Relaxed surfaces of TeMgO4 (P21/c)

Miller indices refer to the conventional cell with roughly a = 6.2 Å, b = 4.7 Å, c = 5.6 Å, beta = 123.8°. A slab's termination, or an adsorbate's site, needn't be the most stable one. Unless it was free, the lattice is the bulk crystal's, which may come from another functional.

A (011) slab (8 Mg, 32 O and 8 Te atoms), relaxed in r2SCAN:
48
Lattice="6.1693 0 0 -3.0665 6.586 0 0 0 26.8451" pbc="T T F"
O 2.98 0.288 7.093
O -2.901 6.499 7.232
Mg 4.617 0.021 8.233
O 1.408 4.475 8.217
Te 1.637 0.039 8.303
O 4.818 2.127 8.279
O -1.427 4.581 8.301
O 1.456 2.051 8.581
Te 0.006 3.332 8.629
Mg 3.117 3.301 8.602
O -0.122 6.569 9.661
O -2.996 6.484 9.753
O -0.042 3.445 10.513
O 3.249 3.266 10.605
O 4.713 1.346 11.644
O 1.698 5.371 11.735
Te -3.062 6.584 11.663
Mg 0.02 6.583 11.69
O 1.412 1.206 11.791
Mg 1.563 3.279 11.875
Te 4.613 3.296 11.875
O -1.603 5.252 11.909
O -0.121 3.309 13.035
O 3.174 3.153 13.157
O 6.098 0.115 13.688
O 0.157 6.545 13.81
O 1.639 4.602 14.936
Mg -1.526 6.575 14.97
Te 1.593 6.558 14.97
O 1.69 2.062 15.054
O -1.662 4.483 15.11
O 4.559 1.922 15.201
Mg 0.016 3.271 15.155
Te 3.098 3.271 15.182
O 6.023 0.002 16.24
O 0.078 6.409 16.332
O 3.032 3.37 17.092
O 0.158 3.285 17.184
Te 0.03 6.522 18.216
Mg 3.088 6.553 18.243
O 1.647 1.217 18.264
Te 1.466 3.229 18.542
O 1.463 5.274 18.544
O 4.454 1.142 18.566
Mg 4.655 3.247 18.612
O -1.372 5.379 18.629
O 2.938 3.355 19.613
O 0.123 2.981 19.753

A (001) slab (6 Mg, 24 O and 6 Te atoms), relaxed in r2SCAN:
36
Lattice="4.6745 0 0 0 6.1693 0 0 0 27.6615" pbc="T T F"
O 0.539 4.822 6.987
O 0.93 1.442 7.131
Te 0.104 0.084 8.043
Mg 0.139 3.1 8.014
O 3.656 1.401 8.766
O 3.632 4.722 8.873
O 1.513 3.247 9.481
O 1.292 6.097 9.556
Mg 2.351 1.556 10.351
Te 2.392 4.638 10.353
O 3.398 3.167 11.195
O 3.202 6.061 11.229
O 0.864 1.695 11.795
O 1.071 4.558 11.831
Mg 0.035 0.017 12.67
Te 0.039 3.103 12.671
O 3.687 1.645 13.52
O 3.873 4.508 13.539
O 1.536 0.164 14.123
O 1.35 3.027 14.142
Te 2.376 1.569 14.99
Mg 2.373 4.655 14.992
O 3.408 0.114 15.83
O 3.201 2.977 15.867
O 0.865 4.781 16.433
O 1.061 1.505 16.466
Te 0.055 0.035 17.308
Mg 0.014 3.116 17.31
O 3.63 4.744 18.106
O 3.85 1.425 18.181
O 1.294 6.119 18.789
O 1.319 3.271 18.896
Mg 2.477 1.572 19.648
Te 2.441 4.588 19.618
O 3.267 3.23 20.531
O 2.876 6.02 20.675

A (010) slab (6 Mg, 24 O and 6 Te atoms), relaxed in r2SCAN:
36
Lattice="5.5613 0 0 -2.1595 5.1466 0 0 0 28.059" pbc="T T F"
O 1.483 0.8 7.131
O 3.133 3.697 7.17
Te 0.161 0.041 8.144
Mg 1.809 2.51 8.196
O -0.1 1.722 8.924
O 1.845 4.438 9.129
O -0.918 4.385 9.525
O 2.781 1.662 9.749
Mg 4.472 2.557 10.548
Te 0.671 5.11 10.508
O 0.596 3.448 11.334
O 4.336 0.715 11.529
O 1.554 0.697 11.85
O 3.375 3.457 12.039
Mg 1.721 2.538 12.851
Te -2.127 5.116 12.862
O 0.065 1.629 13.684
O 1.902 4.37 13.867
O -0.879 4.37 14.192
O 2.845 1.629 14.375
Mg -1.06 2.538 15.208
Te 0.653 5.116 15.197
O 0.595 3.457 16.02
O 4.334 0.697 16.209
O 1.556 0.715 16.53
O 3.376 3.448 16.725
Mg 1.692 2.557 17.511
Te -2.11 5.11 17.551
O 0 1.662 18.31
O 1.863 4.385 18.534
O -0.936 4.438 18.93
O 2.68 1.722 19.135
Te 2.942 0.041 19.915
Mg -0.971 2.51 19.863
O 4.264 0.8 20.928
O 0.352 3.697 20.889
